Relaxed structures: Cu(111) on NaTaO3(120) (orthorhombic perovskite structure)

The metal film is strained to fit the substrate, and the learned potential PET-MAD placed it. DFT then relaxed the substrate's upper half and the film's two nearest planes, with the rest of the film rigid.

The substrate's slab alone (24 Na, 72 O and 24 Ta atoms), relaxed in r2SCAN+rVV10:
120
Lattice="0 -10.8696 0 13.4578 -5.4348 0 0 0 29.6167" pbc="T T F"
O 5.953 -8.476 5.5
O 5.953 -3.041 5.5
O 12.716 -13.527 5.554
O 12.716 -8.092 5.554
Na 3.781 -8.226 6.118
Na 3.781 -2.792 6.118
Na 10.524 -13.541 6.199
Na 10.524 -8.106 6.199
O 3.587 -11.441 6.743
O 3.587 -6.007 6.743
O 10.336 -10.326 6.775
O 10.336 -4.891 6.775
O 8.191 -12.22 6.868
O 8.191 -6.785 6.868
Ta 6.858 -13.55 6.979
Ta 0.262 -8.108 7.011
Ta 6.858 -8.115 6.979
Ta 0.262 -2.673 7.011
O 1.773 -9.252 7.057
O 1.773 -3.817 7.057
O 0.773 -6.357 7.476
O 0.773 -0.923 7.476
O 7.652 -9.653 7.7
O 7.652 -4.218 7.7
Ta 2.504 -10.9 8.044
Ta 9.204 -10.899 8.034
Ta 2.504 -5.465 8.044
Ta 9.204 -5.464 8.034
Na 12.231 -10.854 8.257
O 5.58 -7.69 8.258
Na 12.231 -5.42 8.257
O 5.58 -2.256 8.258
O 12.582 -14.026 8.396
O 12.582 -8.591 8.396
Na 5.71 -10.842 8.475
Na 5.71 -5.407 8.475
O 10.265 -12.407 8.657
O 10.265 -6.972 8.657
O 3.756 -9.712 8.953
O 3.756 -4.277 8.953
O 3.012 -6.991 9.247
O 3.012 -1.557 9.247
O 10.068 -9.651 9.373
O 10.068 -4.216 9.373
O 7.855 -11.33 9.793
O 7.855 -5.895 9.793
O 1.217 -10.447 9.888
O 1.217 -5.012 9.888
Ta 11.182 -13.587 9.986
Na 1.124 -8.166 10.043
Ta 4.419 -8.152 9.982
Ta 11.182 -8.152 9.986
Na 1.124 -2.732 10.043
Ta 4.419 -2.717 9.982
Na 8.068 -13.656 10.107
Na 8.068 -8.221 10.107
O 12.371 -12.011 10.298
O 12.371 -6.576 10.298
O 5.993 -9.293 10.545
O 5.993 -3.858 10.545
O 5.307 -12.02 10.798
O 5.307 -6.585 10.798
O 12.347 -14.755 11.015
O 12.347 -9.32 11.015
Na 3.234 -10.939 11.213
Na 3.234 -5.505 11.213
Ta 0.118 -10.871 11.332
Ta 6.884 -10.869 11.337
Na 10.187 -10.876 11.279
Ta 0.118 -5.436 11.332
Ta 6.884 -5.434 11.337
Na 10.187 -5.441 11.279
O 10.085 -13.157 11.429
O 10.085 -7.722 11.429
O 3.444 -8.615 11.523
O 3.444 -3.18 11.523
O 1.233 -6.931 11.944
O 1.233 -1.496 11.944
O 8.289 -9.706 12.07
O 8.289 -4.271 12.07
O 7.548 -12.423 12.374
O 7.548 -6.988 12.374
O 1.026 -9.678 12.65
O 1.026 -4.243 12.65
Na 5.59 -8.118 12.836
Na 5.59 -2.684 12.836
O 12.187 -11.316 12.932
O 12.187 -5.881 12.932
Na 12.524 -13.579 13.052
O 5.72 -10.401 13.06
Na 12.524 -8.144 13.052
O 5.72 -4.966 13.06
Ta 8.8 -13.618 13.275
Ta 2.095 -8.178 13.284
Ta 8.8 -8.183 13.275
Ta 2.095 -2.743 13.284
O 3.641 -6.924 13.612
O 3.641 -1.489 13.612
O 10.531 -14.517 13.837
O 10.531 -9.082 13.837
O 9.536 -11.974 14.266
Ta 4.441 -10.826 14.335
Ta 11.045 -10.829 14.311
O 9.536 -6.539 14.266
Ta 4.441 -5.391 14.335
Ta 11.045 -5.394 14.311
O 3.109 -9.494 14.447
O 3.109 -4.059 14.447
O 0.964 -7.61 14.545
O 0.964 -2.176 14.545
O 7.721 -8.725 14.578
O 7.721 -3.29 14.578
Na 0.773 -10.833 15.134
Na 0.773 -5.399 15.134
Na 7.518 -10.944 15.19
Na 7.518 -5.509 15.19
O 5.344 -11.19 15.812
O 12.044 -10.804 15.772
O 5.344 -5.755 15.812
O 12.044 -5.369 15.772

The strained film alone (108 Cu atoms), relaxed in r2SCAN+rVV10:
108
Lattice="0 -10.8696 0 13.4578 -5.4348 0 0 0 29.6167" pbc="T T F"
Cu 11.846 -15.305 18.033
Cu 13.342 -13.493 18.033
Cu 10.849 -12.889 18.033
Cu 8.357 -12.286 18.033
Cu 5.865 -11.682 18.033
Cu 3.373 -11.078 18.033
Cu 12.345 -11.078 18.033
Cu 0.881 -10.474 18.033
Cu 9.853 -10.474 18.033
Cu 7.36 -9.87 18.033
Cu 4.868 -9.266 18.033
Cu 2.376 -8.662 18.033
Cu 11.348 -8.662 18.033
Cu 8.856 -8.058 18.033
Cu 6.363 -7.455 18.033
Cu 3.871 -6.851 18.033
Cu 12.843 -6.851 18.033
Cu 1.379 -6.247 18.033
Cu 10.351 -6.247 18.033
Cu 7.859 -5.643 18.033
Cu 5.367 -5.039 18.033
Cu 2.874 -4.435 18.033
Cu 0.382 -3.831 18.033
Cu 9.354 -3.831 18.033
Cu 6.862 -3.228 18.033
Cu 4.37 -2.624 18.033
Cu 1.878 -2.02 18.033
Cu 13.294 -14.96 20.078
Cu 10.802 -14.356 20.078
Cu 8.309 -13.752 20.078
Cu 5.817 -13.148 20.078
Cu 12.297 -12.544 20.078
Cu 9.805 -11.94 20.078
Cu 7.313 -11.336 20.078
Cu 4.82 -10.733 20.078
Cu 2.328 -10.129 20.078
Cu 11.3 -10.129 20.078
Cu 8.808 -9.525 20.078
Cu 6.316 -8.921 20.078
Cu 3.824 -8.317 20.078
Cu 12.795 -8.317 20.078
Cu 1.331 -7.713 20.078
Cu 10.303 -7.713 20.078
Cu 7.811 -7.109 20.078
Cu 5.319 -6.506 20.078
Cu 2.827 -5.902 20.078
Cu 11.799 -5.902 20.078
Cu 0.334 -5.298 20.078
Cu 9.306 -5.298 20.078
Cu 6.814 -4.694 20.078
Cu 4.322 -4.09 20.078
Cu 1.83 -3.486 20.078
Cu 3.325 -1.675 20.078
Cu 0.833 -1.071 20.078
Cu 12.243 -14.006 22.131
Cu 9.751 -13.402 22.131
Cu 7.258 -12.798 22.131
Cu 4.766 -12.194 22.131
Cu 2.274 -11.591 22.131
Cu 11.246 -11.591 22.131
Cu 8.754 -10.987 22.131
Cu 6.262 -10.383 22.131
Cu 3.769 -9.779 22.131
Cu 12.741 -9.779 22.131
Cu 1.277 -9.175 22.131
Cu 10.249 -9.175 22.131
Cu 7.757 -8.571 22.131
Cu 5.265 -7.967 22.131
Cu 2.772 -7.363 22.131
Cu 11.744 -7.363 22.131
Cu 0.28 -6.76 22.131
Cu 9.252 -6.76 22.131
Cu 6.76 -6.156 22.131
Cu 4.268 -5.552 22.131
Cu 13.24 -5.552 22.131
Cu 1.776 -4.948 22.131
Cu 10.747 -4.948 22.131
Cu 8.255 -4.344 22.131
Cu 5.763 -3.74 22.131
Cu 3.271 -3.136 22.131
Cu 0.779 -2.533 22.131
Cu 12.077 -15.415 24.187
Cu 11.08 -12.999 24.187
Cu 8.588 -12.396 24.187
Cu 6.095 -11.792 24.187
Cu 3.603 -11.188 24.187
Cu 12.575 -11.188 24.187
Cu 1.111 -10.584 24.187
Cu 10.083 -10.584 24.187
Cu 7.591 -9.98 24.187
Cu 5.099 -9.376 24.187
Cu 2.606 -8.773 24.187
Cu 11.578 -8.773 24.187
Cu 0.114 -8.169 24.187
Cu 9.086 -8.169 24.187
Cu 6.594 -7.565 24.187
Cu 4.102 -6.961 24.187
Cu 13.073 -6.961 24.187
Cu 1.609 -6.357 24.187
Cu 10.581 -6.357 24.187
Cu 8.089 -5.753 24.187
Cu 5.597 -5.149 24.187
Cu 3.105 -4.545 24.187
Cu 0.613 -3.942 24.187
Cu 9.585 -3.942 24.187
Cu 7.092 -3.338 24.187
Cu 4.6 -2.734 24.187
Cu 2.108 -2.13 24.187
